Relaxed structures: Fm-3m Mg2Si(110) on R-3c LaAlO3(10-14)

3 cells of Mg2Si(110) on 2 of LaAlO3(10-14), with [1-1-2] along [20-2-1]; the film is strained by −2.3% and −2.4% in the plane and +1.2% along its normal. The learned potential PET-MAD placed the film on the substrate, for up to three pairs of terminations. DFT then relaxed up to 6 Å on each side of the interface, with the rest of the substrate held and the rest of the film rigid, and the same atoms of each slab alone.

The interface (28 Al, 28 La, 60 Mg, 84 O and 30 Si atoms), relaxed in r2SCAN+rVV10:
230
Lattice="0 7.5583 0 -10.6992 0 0 0 0 53.76" pbc="T T F"
O -9.023 3.75 6.783
O -3.673 3.75 6.783
O -7.03 7.53 6.785
O -1.681 7.53 6.785
La -8.033 1.843 7.733
La -2.683 1.843 7.733
La -8.016 5.625 7.732
La -2.667 5.625 7.732
O -10.662 1.844 7.756
O -5.313 1.844 7.756
O -5.384 5.625 7.754
O -0.035 5.625 7.754
Al -10.488 3.741 7.874
Al -5.138 3.741 7.874
Al -5.562 7.52 7.875
Al -0.212 7.52 7.875
O -6.793 3.704 8.883
O -1.443 3.704 8.883
O -9.258 7.483 8.888
O -3.909 7.483 8.888
O -6.54 0.001 9.384
O -1.19 0.001 9.384
O -9.511 3.781 9.383
O -4.161 3.781 9.383
La -10.692 1.851 10.487
O -8.101 1.855 10.46
La -5.343 1.851 10.487
O -2.752 1.855 10.46
Al -8.023 3.744 10.466
Al -2.673 3.744 10.466
O -7.946 5.633 10.461
La -5.358 5.63 10.487
O -2.597 5.633 10.461
La -0.008 5.63 10.487
Al -8.027 7.523 10.467
Al -2.677 7.523 10.467
O -6.571 3.674 11.68
O -1.222 3.674 11.68
O -9.477 7.453 11.681
O -4.128 7.453 11.681
O -6.819 0.045 11.948
O -1.47 0.045 11.948
O -9.23 3.824 11.948
O -3.88 3.824 11.948
O -10.549 1.861 13.142
La -8.024 1.861 13.142
O -5.199 1.861 13.142
La -2.675 1.861 13.142
Al -5.35 3.75 13.142
Al 0 3.75 13.142
La -8.024 5.64 13.142
O -5.5 5.64 13.142
La -2.675 5.64 13.142
O -0.15 5.64 13.142
Al -5.35 7.53 13.142
Al 0 7.53 13.142
O -6.762 3.647 14.402
O -1.413 3.647 14.402
O -9.287 7.427 14.402
O -3.937 7.427 14.402
O -6.612 0.081 14.552
O -1.262 0.081 14.552
O -9.437 3.861 14.552
O -4.087 3.861 14.552
O -8.175 1.868 15.812
La -5.35 1.868 15.812
O -2.825 1.868 15.812
La 0 1.868 15.812
Al -8.024 3.758 15.812
Al -2.675 3.758 15.812
O -7.874 5.647 15.812
La -5.35 5.647 15.812
O -2.524 5.647 15.812
La 0 5.647 15.812
Al -8.024 7.537 15.812
Al -2.675 7.537 15.812
O -6.612 3.655 17.071
O -1.262 3.655 17.071
O -9.437 7.434 17.071
O -4.087 7.434 17.071
O -6.762 0.089 17.221
O -1.413 0.089 17.221
O -9.287 3.868 17.221
O -3.937 3.868 17.221
O -10.549 1.875 18.481
La -8.024 1.875 18.481
O -5.199 1.875 18.481
La -2.675 1.875 18.481
Al -5.35 3.765 18.481
Al 0 3.765 18.481
La -8.024 5.654 18.481
O -5.5 5.654 18.481
La -2.675 5.654 18.481
O -0.15 5.654 18.481
Al -5.35 7.544 18.481
Al 0 7.544 18.481
O -6.796 3.643 19.731
O -1.445 3.677 19.682
O -9.256 7.507 19.735
O -3.907 7.472 19.686
O -1.234 0.076 19.922
O -4.123 3.842 19.929
O -6.578 0.098 19.959
O -9.472 3.813 19.962
La -10.679 1.875 21.124
La -5.359 1.904 21.132
O -2.756 1.884 21.131
Al -2.654 3.8 21.122
O -7.921 5.66 21.066
O -2.581 5.66 21.077
Al -2.69 7.52 21.123
Al -8.027 3.803 21.199
La -0.007 5.632 21.17
La -5.352 5.702 21.167
Al -8.015 7.519 21.199
O -8.103 1.879 21.287
O -1.165 3.748 22.269
O -4.167 7.503 22.28
O -6.617 3.85 22.395
O -9.412 7.366 22.402
O -3.899 3.887 22.64
O -1.433 7.513 22.637
O -9.217 3.909 22.77
O -6.816 7.507 22.773
O -10.627 1.809 23.633
La -2.68 1.888 23.626
O -5.308 1.966 23.649
Al -5.426 3.809 23.72
Al -10.605 7.518 23.716
Al -5.222 0.078 23.88
La -8.017 1.907 23.89
Al -0.114 3.695 23.872
La -2.672 5.671 23.912
O -0.165 5.632 23.969
O -5.25 5.7 23.974
La -8.01 5.681 24.068
O -3.622 0.213 24.804
O -1.705 3.529 24.799
O -6.518 3.919 25.155
O -9.54 7.373 25.166
Mg -5.368 5.41 26.31
Mg -10.69 5.9 26.3
Si -6.418 0.399 26.428
Si -9.627 3.36 26.434
Mg -3.747 0.403 26.758
Mg -9.003 0.737 26.802
Mg -7.046 3.017 26.809
Mg -1.597 3.341 26.755
Si -2.681 5.646 26.915
Si -2.674 1.872 28.818
Mg -8.931 4.452 28.796
Mg -7.118 6.859 28.793
Mg -5.338 1.83 28.911
Mg -0.01 1.92 28.912
Si -6.21 4.357 28.893
Si -9.839 6.954 28.891
Mg -3.558 4.394 28.985
Mg -1.792 6.906 28.981
Mg -8.918 0.614 31.125
Si -6.24 0.587 31.116
Mg -7.131 3.135 31.125
Si -9.809 3.162 31.117
Mg -3.559 0.614 31.157
Mg -1.789 3.132 31.159
Mg -5.352 5.628 31.157
Mg -10.695 5.68 31.156
Si -2.674 5.652 31.217
Mg -10.693 1.883 33.409
Mg -5.355 1.864 33.408
Si -2.675 1.874 33.408
Mg -8.922 4.383 33.408
Si -6.241 4.393 33.408
Mg -3.56 4.402 33.409
Si -9.807 6.912 33.408
Mg -7.126 6.922 33.409
Mg -1.789 6.903 33.408
Mg -8.922 0.604 35.67
Si -6.241 0.614 35.67
Mg -3.56 0.623 35.671
Si -9.807 3.133 35.67
Mg -7.126 3.143 35.671
Mg -1.789 3.124 35.67
Mg -5.355 5.643 35.67
Mg -10.693 5.662 35.671
Si -2.675 5.653 35.67
Mg -10.693 1.883 37.934
Mg -5.355 1.864 37.933
Si -2.675 1.874 37.933
Mg -8.922 4.383 37.933
Si -6.241 4.393 37.933
Mg -3.56 4.402 37.934
Si -9.807 6.912 37.933
Mg -7.126 6.922 37.934
Mg -1.789 6.903 37.933
Mg -8.922 0.604 40.196
Si -6.241 0.614 40.196
Mg -3.56 0.623 40.196
Si -9.807 3.133 40.196
Mg -7.126 3.143 40.196
Mg -1.789 3.124 40.196
Mg -5.355 5.643 40.196
Mg -10.693 5.662 40.196
Si -2.675 5.653 40.196
Mg -10.693 1.883 42.459
Mg -5.355 1.864 42.458
Si -2.675 1.874 42.458
Mg -8.922 4.383 42.458
Si -6.241 4.393 42.458
Mg -3.56 4.402 42.459
Si -9.807 6.912 42.458
Mg -7.126 6.922 42.459
Mg -1.789 6.903 42.458
Mg -8.937 0.584 44.736
Si -6.24 0.616 44.746
Mg -3.544 0.643 44.737
Si -9.806 3.135 44.746
Mg -1.804 3.103 44.736
Mg -7.111 3.163 44.737
Mg -5.37 5.622 44.736
Mg -10.677 5.682 44.737
Si -2.674 5.655 44.746
Mg -0.059 1.795 46.889
Mg -5.295 1.947 46.889
Mg -3.625 4.314 46.889
Mg -8.862 4.467 46.889
Mg -7.191 6.834 46.889
Mg -1.729 6.986 46.889
Si -2.677 1.871 47.014
Si -6.243 4.39 47.014
Si -9.81 6.909 47.014

The strained slab of Fm-3m Mg2Si(110) alone (60 Mg and 30 Si atoms), relaxed in r2SCAN+rVV10:
90
Lattice="0 7.5583 0 -10.6992 0 0 0 0 33.6" pbc="T T F"
Si -6.242 0.606 6.585
Si -9.809 3.125 6.585
Si -2.676 5.644 6.585
Mg -3.625 0.527 6.698
Mg -8.859 0.684 6.698
Mg -7.191 3.046 6.698
Mg -1.726 3.204 6.698
Mg -0.059 5.566 6.698
Mg -5.293 5.723 6.698
Si -2.676 1.865 8.842
Si -6.242 4.385 8.842
Si -9.809 6.904 8.842
Mg -5.371 1.835 8.872
Mg -10.68 1.896 8.872
Mg -8.937 4.354 8.872
Mg -3.547 4.415 8.872
Mg -7.114 6.935 8.872
Mg -1.805 6.874 8.872
Mg -8.917 0.602 11.14
Mg -3.568 0.61 11.139
Mg -7.135 3.129 11.139
Mg -1.784 3.121 11.14
Mg -5.351 5.64 11.14
Mg -0.002 5.649 11.139
Si -6.243 0.606 11.153
Si -9.809 3.125 11.153
Si -2.676 5.644 11.153
Mg -10.695 1.875 13.396
Mg -5.358 1.856 13.395
Si -2.677 1.865 13.395
Mg -8.924 4.375 13.395
Si -6.243 4.385 13.395
Mg -3.562 4.394 13.396
Si -9.81 6.904 13.395
Mg -7.129 6.913 13.396
Mg -1.791 6.895 13.395
Mg -8.924 0.596 15.657
Si -6.243 0.606 15.657
Mg -3.562 0.615 15.658
Si -9.81 3.125 15.657
Mg -7.129 3.134 15.658
Mg -1.791 3.115 15.657
Mg -5.358 5.635 15.657
Si -2.677 5.645 15.657
Mg -10.695 5.654 15.658
Mg -10.695 1.875 17.921
Mg -5.358 1.856 17.92
Si -2.677 1.865 17.92
Mg -8.924 4.375 17.92
Si -6.243 4.385 17.92
Mg -3.562 4.394 17.921
Si -9.81 6.904 17.92
Mg -7.129 6.913 17.921
Mg -1.791 6.895 17.92
Mg -8.924 0.596 20.183
Si -6.243 0.606 20.183
Mg -3.562 0.615 20.183
Si -9.81 3.125 20.183
Mg -7.129 3.134 20.183
Mg -1.791 3.115 20.183
Mg -5.358 5.635 20.183
Si -2.677 5.645 20.183
Mg -10.695 5.654 20.183
Mg -10.695 1.875 22.446
Mg -5.358 1.856 22.445
Si -2.677 1.865 22.445
Mg -8.924 4.375 22.445
Si -6.243 4.385 22.445
Mg -3.562 4.394 22.446
Si -9.81 6.904 22.445
Mg -7.129 6.913 22.446
Mg -1.791 6.895 22.445
Mg -8.939 0.575 24.723
Si -6.242 0.608 24.733
Mg -3.547 0.635 24.724
Si -9.809 3.127 24.733
Mg -1.806 3.095 24.723
Mg -7.113 3.155 24.724
Mg -5.373 5.614 24.723
Si -2.676 5.646 24.733
Mg -10.679 5.674 24.724
Mg -0.061 1.786 26.876
Mg -5.298 1.939 26.876
Mg -3.627 4.306 26.876
Mg -8.864 4.459 26.876
Mg -7.194 6.825 26.876
Mg -1.731 6.978 26.876
Si -2.679 1.862 27.001
Si -6.246 4.382 27.001
Si -9.812 6.901 27.001

The interface (28 Al, 28 La, 60 Mg, 84 O and 30 Si atoms), relaxed in r2SCAN+rVV10:
230
Lattice="0 7.5583 0 -10.6992 0 0 0 0 53.76" pbc="T T F"
O -7.047 3.746 6.774
O -1.698 3.746 6.774
O -9.006 7.523 6.771
O -3.656 7.523 6.771
O -10.644 1.879 7.735
La -8.034 1.887 7.738
O -5.295 1.879 7.735
La -2.684 1.887 7.738
La -8.015 5.663 7.738
O -5.403 5.656 7.737
La -2.665 5.663 7.738
O -0.053 5.656 7.737
Al -5.57 3.759 7.859
Al -0.221 3.759 7.859
Al -10.479 7.539 7.858
Al -5.129 7.539 7.858
O -6.769 0.034 8.916
O -1.42 0.034 8.916
O -9.282 3.813 8.921
O -3.932 3.813 8.921
O -6.559 3.696 9.348
O -1.21 3.696 9.348
O -9.491 7.476 9.347
O -4.142 7.476 9.347
La -10.697 1.863 10.487
O -8.128 1.865 10.465
La -5.348 1.863 10.487
O -2.779 1.865 10.465
Al -8.01 3.753 10.471
Al -2.66 3.753 10.471
O -7.919 5.645 10.463
La -5.352 5.641 10.488
O -2.57 5.645 10.463
La -0.003 5.641 10.488
Al -8.039 7.532 10.47
Al -2.69 7.532 10.47
O -6.644 0.058 11.76
O -1.294 0.058 11.76
O -9.403 3.838 11.762
O -4.054 3.838 11.762
O -6.74 3.661 11.87
O -1.391 3.661 11.87
O -9.307 7.439 11.872
O -3.958 7.439 11.872
O -10.549 1.861 13.145
La -8.024 1.861 13.145
O -5.199 1.861 13.145
La -2.675 1.861 13.145
Al -5.35 3.75 13.145
Al 0 3.75 13.145
La -8.024 5.64 13.145
O -5.5 5.64 13.145
La -2.675 5.64 13.145
O -0.15 5.64 13.145
Al -5.35 7.53 13.145
Al 0 7.53 13.145
O -6.762 3.647 14.405
O -1.413 3.647 14.405
O -9.287 7.427 14.405
O -3.937 7.427 14.405
O -6.612 0.081 14.555
O -1.262 0.081 14.555
O -9.437 3.861 14.555
O -4.087 3.861 14.555
O -8.175 1.868 15.815
La -5.35 1.868 15.815
O -2.825 1.868 15.815
La 0 1.868 15.815
Al -8.024 3.758 15.815
Al -2.675 3.758 15.815
O -7.874 5.647 15.815
La -5.35 5.647 15.815
O -2.524 5.647 15.815
La 0 5.647 15.815
Al -8.024 7.537 15.815
Al -2.675 7.537 15.815
O -6.612 3.655 17.075
O -1.262 3.655 17.075
O -9.437 7.434 17.075
O -4.087 7.434 17.075
O -6.762 0.089 17.225
O -1.413 0.089 17.225
O -9.287 3.868 17.225
O -3.937 3.868 17.225
O -10.549 1.875 18.485
La -8.024 1.875 18.485
O -5.199 1.875 18.485
La -2.675 1.875 18.485
Al -5.35 3.765 18.485
Al 0 3.765 18.485
La -8.024 5.654 18.485
O -5.5 5.654 18.485
La -2.675 5.654 18.485
O -0.15 5.654 18.485
Al -5.35 7.544 18.485
Al 0 7.544 18.485
O -1.34 0.033 19.843
O -6.691 0.07 19.785
O -6.67 3.683 19.836
O -9.351 3.874 19.777
O -3.999 3.907 19.833
O -9.367 7.439 19.824
O -1.318 3.713 19.874
O -4.026 7.417 19.866
Al -7.996 0.016 21.123
O -8.14 1.873 21.069
O -2.802 1.872 21.054
Al -8.061 3.732 21.123
O -7.925 5.649 21.134
La -5.341 5.651 21.134
La -0.01 5.657 21.121
Al -2.668 0.017 21.204
La -5.349 1.836 21.176
La -0.002 1.915 21.184
Al -2.69 3.73 21.202
O -2.576 5.654 21.299
O -6.576 0.057 22.333
O -9.501 3.79 22.318
O -1.344 0.204 22.477
O -4.034 3.687 22.465
O -9.309 0.01 22.586
O -6.765 3.634 22.595
O -3.934 0.016 22.72
O -1.44 3.605 22.725
La -8.02 5.648 23.623
O -0.087 5.728 23.634
Al -0.101 0.021 23.729
Al -5.273 3.726 23.735
O -5.415 5.566 23.654
La -8.027 1.863 23.908
Al -10.572 3.841 23.884
La -2.684 5.624 23.878
Al -5.495 7.458 23.894
O -5.449 1.835 23.985
O -10.509 1.899 23.98
La -2.696 1.853 24.073
O -8.982 4.021 24.821
O -7.099 7.317 24.827
O -1.132 0.176 25.2
O -4.21 3.617 25.19
Mg -0.003 1.63 26.309
Mg -5.332 2.139 26.322
Si -1.079 4.167 26.423
Si -4.275 7.148 26.415
Mg -9.103 4.199 26.772
Mg -3.656 4.529 26.82
Mg -1.691 6.795 26.809
Mg -6.952 7.135 26.775
Si -8.015 1.895 26.92
Mg -3.582 0.68 28.794
Mg -1.766 3.084 28.799
Si -8.025 5.667 28.834
Si -0.863 0.582 28.904
Si -4.485 3.183 28.908
Mg -10.685 5.624 28.931
Mg -5.364 5.703 28.929
Mg -8.907 0.636 28.986
Mg -7.139 3.142 28.993
Mg -3.566 4.402 31.137
Si -0.889 4.374 31.126
Mg -1.782 6.924 31.137
Si -4.459 6.951 31.124
Si -8.025 1.885 31.227
Mg -5.345 1.911 31.167
Mg -0.004 1.855 31.167
Mg -8.907 4.404 31.171
Mg -7.142 6.925 31.169
Mg -8.909 0.634 33.42
Mg -3.572 0.615 33.419
Si -0.891 0.625 33.419
Mg -7.138 3.135 33.419
Si -4.457 3.144 33.419
Mg -1.777 3.154 33.42
Si -8.024 5.664 33.419
Mg -5.343 5.673 33.42
Mg -0.005 5.654 33.419
Si -8.024 1.885 35.681
Mg -5.343 1.894 35.682
Mg -0.005 1.875 35.681
Mg -8.909 4.413 35.682
Mg -3.572 4.394 35.681
Si -0.891 4.404 35.681
Mg -7.138 6.914 35.681
Si -4.457 6.923 35.681
Mg -1.777 6.933 35.682
Mg -8.909 0.634 37.945
Mg -3.572 0.615 37.944
Si -0.891 0.625 37.944
Mg -7.138 3.135 37.944
Si -4.457 3.144 37.944
Mg -1.777 3.154 37.945
Si -8.024 5.664 37.944
Mg -5.343 5.673 37.945
Mg -0.005 5.654 37.944
Si -8.024 1.885 40.207
Mg -5.343 1.894 40.208
Mg -0.005 1.875 40.207
Mg -8.909 4.413 40.208
Mg -3.572 4.394 40.207
Si -0.891 4.404 40.207
Mg -7.138 6.914 40.207
Si -4.457 6.923 40.207
Mg -1.777 6.933 40.208
Mg -8.909 0.634 42.47
Mg -3.572 0.615 42.469
Si -0.891 0.625 42.469
Mg -7.138 3.135 42.469
Si -4.457 3.144 42.469
Mg -1.777 3.154 42.47
Si -8.024 5.664 42.469
Mg -5.343 5.673 42.47
Mg -0.005 5.654 42.469
Mg -5.327 1.914 44.748
Mg -0.02 1.854 44.748
Mg -8.893 4.434 44.748
Mg -3.587 4.374 44.748
Mg -7.153 6.893 44.748
Mg -1.761 6.953 44.748
Si -8.023 1.887 44.757
Si -0.89 4.406 44.757
Si -4.457 6.925 44.757
Mg -8.974 0.546 46.901
Mg -3.512 0.699 46.9
Mg -1.841 3.066 46.901
Mg -7.078 3.218 46.9
Mg -5.408 5.585 46.901
Mg -10.644 5.738 46.9
Si -0.893 0.622 47.025
Si -4.46 3.141 47.025
Si -8.026 5.661 47.025

The interface (28 Al, 28 La, 60 Mg, 84 O and 30 Si atoms), relaxed in r2SCAN+rVV10:
230
Lattice="0 7.5583 0 -10.6992 0 0 0 0 53.76" pbc="T T F"
O -6.368 3.742 6.776
O -1.018 3.742 6.776
O -6.383 7.544 6.82
O -1.034 7.544 6.82
O -8.215 1.871 7.684
O -2.865 1.871 7.684
O -8.096 5.635 7.744
La -5.431 5.641 7.741
O -2.747 5.635 7.744
La -0.081 5.641 7.741
La -5.407 1.87 7.777
La -0.058 1.87 7.777
Al -7.858 3.738 7.866
Al -2.508 3.738 7.866
Al -7.878 7.549 7.889
Al -2.529 7.549 7.889
O -9.392 3.794 9.042
O -4.043 3.794 9.042
O -9.45 7.492 8.966
O -4.1 7.492 8.966
O -6.765 3.668 9.293
O -1.415 3.668 9.293
O -6.826 0.053 9.36
O -1.476 0.053 9.36
O -10.573 1.863 10.502
La -8.053 1.879 10.527
O -5.223 1.863 10.502
La -2.703 1.879 10.527
Al -5.355 3.751 10.483
Al -0.006 3.751 10.483
La -8.053 5.626 10.48
O -5.439 5.645 10.463
La -2.703 5.626 10.48
O -0.089 5.645 10.463
Al -10.692 7.535 10.482
Al -5.343 7.535 10.482
O -9.265 7.44 11.724
O -3.915 7.44 11.724
O -6.688 3.67 11.837
O -1.338 3.67 11.837
O -9.368 3.849 11.826
O -4.018 3.849 11.826
O -6.576 0.06 11.944
O -1.226 0.06 11.944
O -8.175 1.868 13.157
La -5.35 1.868 13.157
O -2.825 1.868 13.157
La 0 1.868 13.157
Al -8.024 3.758 13.157
Al -2.675 3.758 13.157
O -7.874 5.647 13.157
La -5.35 5.647 13.157
O -2.524 5.647 13.157
La 0 5.647 13.157
Al -8.024 7.537 13.157
Al -2.675 7.537 13.157
O -6.612 3.655 14.417
O -1.262 3.655 14.417
O -9.437 7.434 14.417
O -4.087 7.434 14.417
O -6.762 0.089 14.567
O -1.413 0.089 14.567
O -9.287 3.868 14.567
O -3.937 3.868 14.567
O -10.549 1.875 15.827
La -8.024 1.875 15.827
O -5.199 1.875 15.827
La -2.675 1.875 15.827
Al -5.35 3.765 15.827
Al 0 3.765 15.827
La -8.024 5.654 15.827
O -5.5 5.654 15.827
La -2.675 5.654 15.827
O -0.15 5.654 15.827
Al -5.35 7.544 15.827
Al 0 7.544 15.827
O -6.762 3.662 17.087
O -1.413 3.662 17.087
O -9.287 7.441 17.087
O -3.937 7.441 17.087
O -6.612 0.096 17.237
O -1.262 0.096 17.237
O -9.437 3.875 17.237
O -4.087 3.875 17.237
O -8.175 1.882 18.497
La -5.35 1.882 18.497
O -2.825 1.882 18.497
La 0 1.882 18.497
Al -8.024 3.772 18.497
Al -2.675 3.772 18.497
O -7.874 5.662 18.497
La -5.35 5.662 18.497
O -2.524 5.662 18.497
La 0 5.662 18.497
Al -8.024 7.551 18.497
Al -2.675 7.551 18.497
O -6.573 3.678 19.691
O -1.245 3.685 19.747
O -9.451 7.45 19.752
O -4.081 7.461 19.77
O -6.776 0.099 19.926
O -1.419 0.088 19.926
O -3.914 3.87 19.929
O -9.26 3.878 19.968
O -5.214 1.891 21.145
Al -5.372 3.793 21.129
O -5.474 5.678 21.132
Al -0.007 0.009 21.182
O -10.562 1.901 21.152
La -8.051 1.899 21.16
La -2.664 1.897 21.167
Al -0.018 3.769 21.214
La -8.041 5.676 21.168
La -2.672 5.658 21.168
O -0.131 5.66 21.209
Al -5.349 7.557 21.165
O -6.863 3.725 22.267
O -1.467 3.673 22.398
O -9.328 7.496 22.425
O -3.956 7.457 22.479
O -6.606 0.072 22.627
O -1.221 0.151 22.616
O -4.138 3.906 22.628
O -9.531 3.831 22.775
La -5.386 1.978 23.731
O -7.929 5.701 23.724
O -2.533 5.693 23.75
Al -8.101 7.543 23.742
Al -2.611 0.002 23.754
O -8.064 1.878 23.781
O -2.936 1.864 23.818
Al -2.648 3.802 23.818
La -5.406 5.677 23.795
Al -7.949 3.806 23.866
La -0.015 5.648 23.948
La -10.604 1.869 24.014
O -6.37 3.812 24.761
O -1.348 3.429 25.049
O -9.192 0.003 25.211
O -1.679 0.214 25.345
Mg -2.757 1.896 26.021
Si -5.273 0.673 26.421
Mg -8.01 1.211 26.465
Si -8.897 3.753 26.52
Mg -6.045 3.585 26.653
Si -1.433 6.612 26.698
Mg -0.804 4.051 26.8
Mg -3.979 5.804 26.797
Mg -9.506 6.361 26.814
Mg -4.328 2.273 28.836
Mg -9.681 2.507 28.804
Si -1.703 2.539 28.797
Mg -6.059 7.364 28.838
Mg -7.88 4.935 28.875
Si -8.693 0.003 28.955
Mg -0.71 0.066 28.965
Si -5.211 4.813 28.97
Mg -2.57 5.01 29.138
Si -8.775 3.713 31.14
Si -5.199 1.149 31.161
Mg -7.861 1.194 31.164
Mg -2.555 1.265 31.176
Mg -6.077 3.674 31.196
Mg -0.733 3.725 31.166
Mg -4.347 6.213 31.225
Mg -9.624 6.256 31.165
Si -1.625 6.3 31.207
Mg -9.654 2.472 33.44
Mg -4.317 2.453 33.44
Si -1.636 2.463 33.44
Mg -7.883 4.973 33.44
Si -5.202 4.982 33.44
Mg -2.521 4.992 33.44
Si -8.768 7.502 33.44
Mg -6.088 7.511 33.44
Mg -0.75 7.492 33.44
Mg -7.883 1.194 35.702
Si -5.202 1.203 35.702
Mg -2.521 1.213 35.703
Si -8.768 3.723 35.702
Mg -6.088 3.732 35.703
Mg -0.75 3.713 35.702
Mg -4.317 6.232 35.702
Si -1.636 6.242 35.702
Mg -9.654 6.251 35.703
Mg -9.654 2.472 37.965
Mg -4.317 2.453 37.965
Si -1.636 2.463 37.965
Mg -7.883 4.973 37.965
Si -5.202 4.982 37.965
Mg -2.521 4.992 37.965
Si -8.768 7.502 37.965
Mg -6.088 7.511 37.965
Mg -0.75 7.492 37.965
Mg -7.883 1.194 40.227
Si -5.202 1.203 40.227
Mg -2.521 1.213 40.228
Si -8.768 3.723 40.227
Mg -6.088 3.732 40.228
Mg -0.75 3.713 40.227
Mg -4.317 6.232 40.227
Si -1.636 6.242 40.227
Mg -9.654 6.251 40.228
Mg -9.654 2.472 42.491
Mg -4.317 2.453 42.49
Si -1.636 2.463 42.49
Mg -7.883 4.973 42.49
Si -5.202 4.982 42.49
Mg -2.521 4.992 42.491
Si -8.768 7.502 42.49
Mg -6.088 7.511 42.491
Mg -0.75 7.492 42.49
Mg -7.898 1.173 44.768
Si -5.201 1.205 44.777
Mg -2.505 1.233 44.768
Si -8.768 3.724 44.777
Mg -0.765 3.692 44.768
Mg -6.072 3.752 44.768
Mg -4.332 6.212 44.768
Si -1.635 6.244 44.777
Mg -9.638 6.271 44.768
Mg -0.69 0.017 46.921
Mg -9.719 2.384 46.921
Mg -4.256 2.537 46.921
Mg -2.586 4.904 46.921
Mg -7.823 5.056 46.921
Mg -6.152 7.423 46.921
Si -1.638 2.46 47.046
Si -5.204 4.979 47.046
Si -8.771 7.499 47.046
